Relaxed crystal structures

LaIn2I5 (P21/m), relaxed in r2SCAN+rVV10:
{"group": "P2_1/m", "cell": {"a": 10.097, "b": 4.499, "c": 14.188, "beta": 99.93}, "sites": [["La", "2e", 0.2501, 0.25, -0.0001], ["I", "2e", 0.2886, 0.75, 0.1603], ["I", "2e", 0.964, 0.25, 0.1099], ["I", "2e", 0.5894, 0.25, 0.11], ["In", "2e", 0.3433, 0.25, 0.3761], ["In", "2e", 0.8444, 0.25, 0.3673], ["I", "2e", 0.0998, 0.75, 0.4033], ["I", "2e", 0.6021, 0.75, 0.3965]]}

Tl2LaI5 (P21/m), relaxed in r2SCAN+rVV10:
{"group": "P2_1/m", "cell": {"a": 10.143, "b": 4.517, "c": 14.054, "beta": 100.04}, "sites": [["La", "2e", 0.2494, 0.25, -0.0009], ["I", "2e", 0.2884, 0.75, 0.1598], ["I", "2e", 0.9646, 0.25, 0.1111], ["I", "2e", 0.5892, 0.25, 0.1108], ["I", "2e", 0.3518, 0.25, 0.4036], ["I", "2e", 0.8491, 0.25, 0.3946], ["Tl", "2e", 0.0928, 0.75, 0.3661], ["Tl", "2e", 0.5907, 0.75, 0.36]]}

LaHg2I3 (Cmcm), relaxed in r2SCAN+rVV10:
{"group": "Cmcm", "cell": {"a": 4.338, "b": 20.533, "c": 10.077}, "sites": [["La", "4c", 0, 0.2486, 0.25], ["I", "4c", 0, 0.6365, 0.25], ["I", "8f", 0, 0.1744, 0.5624], ["Hg", "4c", 0, 0.9871, 0.25], ["Hg", "4b", 0, 0.5, 0]]}

LaI5 (P21/m), relaxed in r2SCAN+rVV10:
{"group": "P2_1/m", "cell": {"a": 4.415, "b": 10.027, "c": 10.997, "beta": 90.61}, "sites": [["La", "2e", 0.247, 0.25, 0.4898], ["I", "2a", 0, 0, 0], ["I", "2e", 0.2882, 0.25, 0.9252], ["I", "2e", 0.7397, 0.25, 0.2813], ["I", "4f", 0.2479, 0.5645, 0.3644]]}

I (Cmcm), relaxed in r2SCAN+rVV10:
{"group": "Cmcm", "cell": {"a": 7.139, "b": 4.986, "c": 9.339}, "sites": [["I", "4a", 0, 0, 0], ["I", "4c", 0, 0.3541, 0.25]]}

LaInI4 (Amm2), relaxed in r2SCAN+rVV10:
{"group": "Amm2", "cell": {"a": 9.96, "b": 4.437, "c": 22.289}, "sites": [["La", "2a", 0, 0, 0.249], ["La", "2b", 0.5, 0, 0.7556], ["I", "2a", 0, 0, 0.646], ["I", "2b", 0.5, 0, 0.3573], ["I", "4c", 0.3129, 0, 0.1828], ["I", "4c", 0.1872, 0, 0.8192], ["I", "2a", 0, 0, 0.9871], ["I", "2b", 0.5, 0, 0.0097], ["In", "4c", 0.2456, 0, 0.5243]]}

LaIn2I5 (Amm2), relaxed in r2SCAN+rVV10:
{"group": "Amm2", "cell": {"a": 10.099, "b": 4.491, "c": 27.858}, "sites": [["La", "2a", 0, 0, 0.0005], ["La", "2b", 0.5, 0, 0.5], ["I", "2a", 0, 0, 0.5808], ["I", "2b", 0.5, 0, 0.9195], ["I", "4c", 0.3128, 0, 0.0553], ["I", "4c", 0.1874, 0, 0.4452], ["I", "2a", 0, 0, 0.2031], ["I", "2b", 0.5, 0, 0.1966], ["In", "4c", 0.2484, 0, 0.6832], ["In", "2a", 0, 0, 0.3172], ["In", "2b", 0.5, 0, 0.3109], ["I", "4c", 0.2482, 0, 0.7982]]}

LaIn2I5 (Amm2), relaxed in HSE06+D3:
{"group": "Amm2", "cell": {"a": 9.899, "b": 4.462, "c": 26.969}, "sites": [["La", "2a", 0, 0, -0.0013], ["La", "2b", 0.5, 0, 0.5005], ["I", "2a", 0, 0, 0.5803], ["I", "2b", 0.5, 0, 0.9186], ["I", "4c", 0.3102, 0, 0.0563], ["I", "4c", 0.1898, 0, 0.4427], ["I", "2a", 0, 0, 0.2009], ["I", "2b", 0.5, 0, 0.1938], ["In", "4c", 0.2481, 0, 0.6809], ["In", "2a", 0, 0, 0.3189], ["In", "2b", 0.5, 0, 0.3114], ["I", "4c", 0.2474, 0, 0.8]]}

LaIn2I5 (Imm2), relaxed in r2SCAN+rVV10:
{"group": "Imm2", "cell": {"a": 10.087, "b": 4.499, "c": 27.872}, "sites": [["La", "2a", 0, 0, 0], ["La", "2a", 0, 0, 0.5003], ["I", "2b", 0, 0.5, 0.08], ["I", "2b", 0, 0.5, 0.42], ["I", "4c", 0.3126, 0, 0.0554], ["I", "4c", 0.3124, 0, 0.4448], ["I", "2a", 0, 0, 0.2002], ["I", "2b", 0, 0.5, 0.6997], ["In", "4c", 0.2484, 0, 0.6829], ["In", "2a", 0, 0, 0.3131], ["In", "2b", 0, 0.5, 0.8151], ["I", "4c", 0.2482, 0, 0.7979]]}

LaGa2I5 (P21/m), relaxed in r2SCAN+rVV10:
{"group": "P2_1/m", "cell": {"a": 9.891, "b": 4.442, "c": 13.878, "beta": 100.06}, "sites": [["La", "2e", 0.2504, 0.25, 0.0029], ["I", "2e", 0.2911, 0.75, 0.1681], ["I", "2e", 0.9659, 0.25, 0.1135], ["I", "2e", 0.5899, 0.25, 0.1133], ["I", "2e", 0.3504, 0.25, 0.4089], ["I", "2e", 0.85, 0.25, 0.397], ["Ga", "2e", 0.1071, 0.75, 0.385], ["Ga", "2e", 0.6045, 0.75, 0.3763]]}
